Relaxed point defects in La2O3 (P-3m1)

Each is one defect in a periodic cell, named by the atoms that it adds and removes. Nearby atoms may have rearranged, and its site needn't be the most stable one. Unless it was free, the lattice is the bulk crystal's, which may come from another functional.

One interstitial Br atom (BrLa24O36, charge -1), loosely relaxed in r2SCAN:
61
Lattice="7.8706 0 -6.1264 -3.9353 6.8161 -6.1264 3.9353 6.8161 6.1264" pbc="T T T"
O 1.958 5.666 -8.285
O 3.869 9.118 -8.266
O 5.756 5.547 -8.19
La 5.8 7.982 -7.684
La 3.875 4.466 -7.638
La 1.935 7.913 -7.603
O 0.003 6.83 -6.296
O 5.89 3.29 -6.158
O 5.8 10.311 -6.154
O 2.086 3.38 -6.114
O 3.92 6.796 -6.137
O 7.78 13.557 -6.113
O 7.865 6.825 -6.034
La 7.762 2.287 -4.655
La 5.928 5.725 -4.699
La 7.89 9.056 -4.7
La 3.993 9.183 -4.658
La 3.944 2.262 -4.616
La -2.057 5.603 -4.635
La 2.093 5.657 -4.629
La -0.033 9.22 -4.638
La 5.884 12.504 -4.615
O 0.048 4.335 -4.074
O -2.193 8.025 -4.062
O 2.144 8.101 -4.065
O 3.999 4.54 -3.996
O 7.857 4.548 -4.017
O 5.904 7.974 -4.016
O 7.831 11.321 -3.994
O 5.867 1.104 -3.914
O 3.917 11.415 -3.912
Br -0.002 6.827 -3.126
O 5.948 5.725 -2.254
O 9.782 5.708 -2.259
O 7.881 9.039 -2.256
O 3.956 2.284 -2.167
O 1.954 12.52 -2.16
O 0.018 2.221 -2.143
O 2.156 5.621 -2.054
O 3.977 9.142 -2.14
O -0.048 9.295 -2.062
La 0.024 4.459 -1.557
La 7.873 4.576 -1.555
La 9.822 7.95 -1.553
La 2.03 8.032 -1.556
La 5.921 7.951 -1.553
La 2.028 1.142 -1.476
La 4.041 4.543 -1.515
La 3.907 11.417 -1.473
La -0.046 11.463 -1.511
O 2.009 3.401 0.001
O 5.859 3.525 0.022
O 7.871 6.82 -0.025
O 4.046 6.874 -0.032
O 1.95 10.26 -0.002
La 1.921 5.687 1.422
La 5.91 5.701 1.51
La 3.982 9.001 1.472
O 3.911 4.614 2.133
O 1.977 7.948 2.108
O 5.953 7.945 2.21

One interstitial Br atom (BrLa24O36, charge +1), loosely relaxed in r2SCAN:
61
Lattice="7.8706 0 -6.1264 -3.9353 6.8161 -6.1264 3.9353 6.8161 6.1264" pbc="T T T"
O 1.844 5.757 -8.178
O 3.935 9.258 -8.165
O 5.936 5.715 -8.105
La 3.86 4.661 -7.559
La 2.002 8.049 -7.583
La 5.876 8.017 -7.531
O 3.895 6.886 -6.165
Br 7.858 0.064 -6.112
O 5.941 3.377 -6.108
O 1.916 3.462 -6.111
O -0.179 6.89 -6.11
O 5.918 10.361 -6.111
La 4.032 2.31 -4.679
La 1.954 5.628 -4.654
La -0.09 9.074 -4.687
La 5.893 5.78 -4.632
La 3.83 9.12 -4.637
La 7.736 9.253 -4.588
La 7.865 2.504 -4.434
La 5.747 12.511 -4.447
La -1.873 5.772 -4.321
O 1.895 7.91 -4.051
O 3.966 4.594 -4.024
O 5.824 8.02 -4.01
O 5.964 1.183 -3.864
O 0.002 4.523 -3.92
O 7.854 4.722 -3.907
O 3.826 11.382 -3.943
O -2.053 8.044 -3.804
O 7.792 11.542 -3.773
O 9.84 5.827 -2.259
O 3.88 9.098 -2.251
O 1.855 12.537 -2.278
O 0.018 2.232 -2.23
O 4.008 2.363 -2.228
O 1.972 5.597 -2.213
O 5.879 5.782 -2.152
O -0.018 9.058 -2.212
O 7.731 9.214 -2.172
La 2.103 1.22 -1.666
La 9.689 8.124 -1.653
La -0.112 11.297 -1.726
La 1.913 7.849 -1.628
La 3.969 4.589 -1.53
La 7.893 4.733 -1.452
La 5.8 8.05 -1.518
La 3.821 11.435 -1.523
La 0.032 4.467 -1.443
O 2.351 9.901 -0.337
O 1.89 3.369 -0.023
O 5.839 3.466 0.009
O 0.03 6.847 -0.007
O 3.898 6.866 0.005
O 7.952 6.873 -0.021
O 1.358 10.786 0.302
La 5.812 5.693 1.449
La 1.918 5.855 1.45
La 3.996 9.08 1.504
O 3.834 4.543 2.031
O 5.997 7.981 2.07
O 1.875 8.133 2.107

One interstitial Br atom (BrLa24O36, charge +3), loosely relaxed in r2SCAN:
61
Lattice="7.8706 0 -6.1264 -3.9353 6.8161 -6.1264 3.9353 6.8161 6.1264" pbc="T T T"
O 3.905 9.058 -8.313
O 1.91 5.645 -8.234
O 5.831 5.64 -8.208
La 2.015 7.896 -7.725
La 3.891 4.477 -7.624
La 5.669 7.887 -7.394
O 3.782 6.892 -6.151
O 5.87 10.182 -6.167
O 5.962 3.303 -6.059
O -3.857 6.76 -6.111
O -0.069 6.989 -5.78
La 1.973 5.611 -4.717
La 6.023 5.632 -4.688
La 3.967 2.241 -4.641
La 7.845 2.274 -4.639
La -2.084 5.549 -4.617
La 7.863 9.041 -4.622
La 3.906 9.099 -4.57
La 5.882 12.457 -4.635
O 3.966 4.56 -4.089
O 5.873 7.937 -4.069
O 5.902 1.09 -3.957
O -0.03 4.513 -4.037
O 7.91 4.487 -3.929
O 1.873 8.016 -3.864
O 3.95 11.329 -3.906
O 7.805 11.304 -3.925
O -1.997 7.892 -3.776
Br -0.082 7.748 -3.613
O 1.98 5.723 -2.301
O 5.984 5.72 -2.302
O 0.01 2.272 -2.174
O 9.9 5.685 -2.152
O 3.941 9.049 -2.152
O 7.895 9.047 -2.187
O 1.993 12.486 -2.134
O 3.942 2.34 -1.974
O -0.061 8.827 -2.042
La 3.983 4.756 -1.778
La 0.017 4.575 -1.557
La 0.012 11.322 -1.561
La 1.889 1.1 -1.538
La 7.908 4.532 -1.518
La 5.952 7.932 -1.543
La 9.858 7.951 -1.523
La 3.912 11.269 -1.506
La 2.101 7.892 -1.299
O 3.981 6.774 -0.12
O 1.88 10.192 -0.057
O 1.872 3.532 -0.031
O 6.053 3.582 -0.027
O 7.854 6.816 0.037
O 5.922 10.198 0.015
O 0.067 6.687 0.065
La 3.989 2.791 0.615
La 1.951 5.665 1.541
La 5.978 5.713 1.519
La 3.984 9.083 1.536
O 3.985 4.483 2.146
O 2.004 7.953 2.116
O 5.938 7.962 2.209

One interstitial Br atom (BrLa24O36, atomic moments summing to 0.9 μB), relaxed in r2SCAN:
61
Lattice="7.8706 0 -6.1264 -3.9353 6.8161 -6.1264 3.9353 6.8161 6.1264" pbc="T T T"
O 3.95 9.24 -8.152
O 1.764 5.737 -8.099
O 5.927 5.688 -8.109
La 1.996 8.046 -7.562
La 5.896 7.972 -7.552
La 3.822 4.658 -7.532
O 3.912 6.871 -6.176
Br 7.798 0.079 -6.092
O 2.009 3.402 -6.066
O 5.937 3.379 -6.07
O -0.24 6.88 -6.082
O 5.857 10.42 -6.093
La 4.027 2.323 -4.656
La -0.107 9.061 -4.678
La 3.883 9.131 -4.7
La 7.818 9.33 -4.653
La 1.952 5.633 -4.643
La 5.905 5.784 -4.647
La 7.86 2.496 -4.423
La -1.9 5.712 -4.368
La 5.708 12.509 -4.393
O 1.902 7.926 -4.104
O 5.908 8.038 -4.105
O 3.97 4.612 -4.005
O 0.022 4.524 -3.902
O 7.852 4.711 -3.91
O 3.784 11.377 -3.931
O 5.957 1.178 -3.816
O -2.056 8.012 -3.807
O 7.729 11.569 -3.705
O 3.947 9.073 -2.389
O 9.792 5.853 -2.28
O 1.81 12.545 -2.3
O 0.019 2.233 -2.183
O 4.003 2.37 -2.184
O 1.987 5.624 -2.212
O 5.885 5.808 -2.188
O -0.016 9.061 -2.213
O 7.747 9.233 -2.21
La 9.673 8.133 -1.651
La -0.169 11.324 -1.736
La 2.099 1.204 -1.629
La 1.962 7.905 -1.632
La 5.831 8.07 -1.565
La 3.981 4.612 -1.519
La 3.698 11.376 -1.485
La 0.043 4.487 -1.444
La 7.878 4.735 -1.446
O 2.661 9.672 -0.227
O 1.871 3.362 -0.005
O 5.863 3.508 -0.039
O 0.057 6.809 -0.049
O 3.942 6.83 -0.01
O 7.939 6.891 -0.034
O 1.16 11.002 0.182
La 5.801 5.696 1.446
La 1.905 5.864 1.436
La 4.038 9.05 1.543
O 3.813 4.535 1.998
O 6.052 7.952 2.122
O 1.876 8.12 2.129

One interstitial Br atom (BrLa24O36, charge +2, atomic moments summing to 0.9 μB), loosely relaxed in r2SCAN:
61
Lattice="7.8706 0 -6.1264 -3.9353 6.8161 -6.1264 3.9353 6.8161 6.1264" pbc="T T T"
O 1.877 5.727 -8.201
O 3.941 9.258 -8.184
O 5.965 5.729 -8.101
La 3.895 4.64 -7.578
La 2.028 8.028 -7.599
La 5.887 8.035 -7.529
O 3.908 6.878 -6.16
O 5.911 3.363 -6.148
O 1.912 3.461 -6.111
O -0.163 6.84 -6.119
O 7.869 6.975 -6.08
O 5.907 10.369 -6.124
La 4.051 2.295 -4.659
La -0.081 9.091 -4.701
La 1.956 5.616 -4.647
La 5.866 5.798 -4.622
La 3.802 9.137 -4.621
La 7.713 9.203 -4.6
La 5.762 12.491 -4.472
La 7.877 2.489 -4.446
La -1.836 5.789 -4.315
O 3.96 4.584 -4.007
O 7.836 4.718 -3.961
O 1.884 7.896 -4.047
O 5.788 8.047 -3.976
O 5.979 1.164 -3.876
O 0 4.497 -3.903
O 3.848 11.392 -3.924
O -2.031 8.042 -3.813
O 7.866 11.511 -3.816
O 9.8 5.842 -2.301
O 1.848 12.504 -2.269
O 0.035 2.206 -2.214
O 4.03 2.351 -2.2
O 1.95 5.605 -2.178
O -0.002 9.099 -2.23
O 3.806 9.139 -2.194
O 7.716 9.196 -2.183
O 5.866 5.793 -2.147
La -0.177 11.33 -1.783
La 9.677 8.123 -1.651
La 2.124 1.204 -1.646
La 1.888 7.848 -1.627
La 3.959 4.585 -1.523
La 7.865 4.731 -1.474
La 5.777 8.063 -1.498
La 3.85 11.465 -1.515
La 0.027 4.425 -1.44
O 2.327 9.907 -0.193
Br 0.004 0.038 0.006
O 1.898 3.34 -0.044
O 5.866 3.472 0.034
O 3.891 6.898 0
O 7.956 6.852 -0.01
O 1.337 10.831 0.196
La 1.897 5.882 1.42
La 5.838 5.688 1.461
La 4.038 9.056 1.54
O 3.812 4.569 1.994
O 6.022 7.969 2.096
O 1.884 8.162 2.107
